Relaxed structures from a DFT study of the aqueous cleavage of the Si-O bond of Si(CH3)2F-OSiH3 (a cluster model of a low-k organosilicate) by F⁻; 3 further explicit waters

They can include metastable forms and fragments. Learned potentials proposed many of the starting structures.

The reactants' complex (2 C, 2 F, 15 H, 4 O and 2 Si atoms, charge -1, singlet), relaxed in B3LYP-D4 in a continuum of water:
25
pbc="F F F"
C 0.893 1.32 1.559
Si 0.211 -0.361 1.249
C 0.412 -1.587 2.611
F -1.403 -0.198 0.989
O 0.805 -0.948 -0.172
Si 0.916 -2.355 -1.044
F -1.143 1.754 -2.587
O 1.365 1.263 -2.088
O -2.272 -0.474 -1.848
O -1.872 3.148 -0.522
H 0.435 1.757 2.461
H 0.702 1.99 0.707
H 1.982 1.264 1.718
H -0.048 -1.215 3.54
H -0.059 -2.549 2.351
H 1.483 -1.767 2.804
H -0.262 -3.212 -0.773
H 2.152 -3.071 -0.651
H 0.975 -1.998 -2.477
H 0.41 1.461 -2.299
H 1.311 0.565 -1.414
H -2.118 -0.486 -0.89
H -1.84 0.372 -2.15
H -1.58 2.609 -1.311
H -1.457 2.717 0.238

The products' complex (2 C, 2 F, 15 H, 4 O and 2 Si atoms, charge -1, singlet), relaxed in B3LYP-D4 in a continuum of water:
25
pbc="F F F"
C -1.703 1.952 -0.408
Si -0.18 1.383 0.529
C -0.179 1.148 2.39
F 0.505 3.008 0.623
O 2.232 -1.496 0.125
Si 1.278 -2.683 0.756
F -0.669 -0.346 0.307
O 0.691 -0.024 -2.974
O 1.216 0.92 -0.369
O -1.563 -1.412 -1.96
H -1.916 3.022 -0.262
H -2.592 1.371 -0.117
H -1.549 1.786 -1.489
H -1.062 0.578 2.719
H 0.708 0.559 2.681
H -0.146 2.1 2.941
H 0.199 -3.111 -0.169
H 0.679 -2.307 2.062
H 2.186 -3.838 0.973
H -0.106 -0.562 -2.781
H -1.386 -2.363 -1.903
H 1.866 1.635 -0.434
H -1.269 -1.053 -1.089
H 1.833 -0.602 -0.057
H 0.926 0.338 -2.093

An intermediate (2 C, 2 F, 15 H, 4 O and 2 Si atoms, charge -1, singlet), relaxed in B3LYP-D4 in a continuum of water:
25
pbc="F F F"
C -0.111 -1 2.439
Si 0.044 0.709 1.686
C 1.695 1.522 1.337
F -0.268 1.566 3.15
O -1.319 1.374 0.961
Si -2.015 1.273 -0.52
F 0.297 -0.226 -0.036
O 1.604 0.435 -2.242
O -0.637 -2.557 -0.882
O 0.497 -1.905 -3.392
H -1.013 -1.5 2.048
H 0.749 -1.629 2.163
H -0.186 -0.969 3.536
H 2.031 2.164 2.165
H 2.471 0.762 1.146
H 1.624 2.142 0.428
H -2.486 -0.098 -0.84
H -1.123 1.75 -1.606
H -3.205 2.163 -0.488
H 1.137 0.258 -1.389
H 1.18 1.234 -2.59
H -1.603 -2.482 -0.897
H -0.328 -1.699 -0.499
H 0.051 -2.222 -2.576
H 0.915 -1.065 -3.101

A reactant or product on its own (2 C, 1 F, 9 H, 1 O and 2 Si atoms, singlet), relaxed in B3LYP-D4 in a continuum of water:
15
pbc="F F F"
C 0.854 1.786 1.025
Si 0.63 0.085 0.349
C -0.235 -1.114 1.454
F 2.125 -0.522 0.061
O -0.094 0.168 -1.118
Si -0.979 -0.533 -2.313
H -0.127 2.251 1.215
H 1.411 1.756 1.975
H 1.407 2.421 0.315
H 0.296 -1.211 2.414
H -0.294 -2.11 0.986
H -1.261 -0.769 1.661
H -0.07 -1.138 -3.316
H -1.86 -1.585 -1.748
H -1.803 0.515 -2.959

A reactant or product on its own (2 C, 2 F, 6 H and 1 Si atoms, singlet), relaxed in B3LYP-D4 in a continuum of water:
11
pbc="F F F"
C -1.184 0.636 -0.882
Si -0.227 -0.556 0.135
C 1.428 -0.036 0.738
F -1.131 -1.004 1.41
F -0.07 -1.944 -0.699
H -0.629 0.88 -1.803
H -2.164 0.219 -1.163
H -1.347 1.571 -0.321
H 1.341 0.88 1.344
H 1.889 -0.823 1.355
H 2.093 0.178 -0.115
